Relaxed structures: Ca3ZrCAs2

In Ca3ZrCAs2, every Zr atom was replaced by V or Hf. Each began in the structure of Ca3ZrCAs2, and the atoms and the lattice relaxed within its symmetry.

Ca3HfCAs2 (P-6m2), unstable to distortion according to a learned potential, relaxed in PBEsol (VASP) (doubtful):
{"group": "P-6m2", "cell": {"a": 4.108, "c": 11.223}, "sites": [["As", "2g", 0, 0, 0.346], ["C", "1e", "2/3", "1/3", 0], ["Ca", "1d", "1/3", "2/3", 0.5], ["Ca", "2i", "2/3", "1/3", 0.2261], ["Hf", "1a", 0, 0, 0]]}
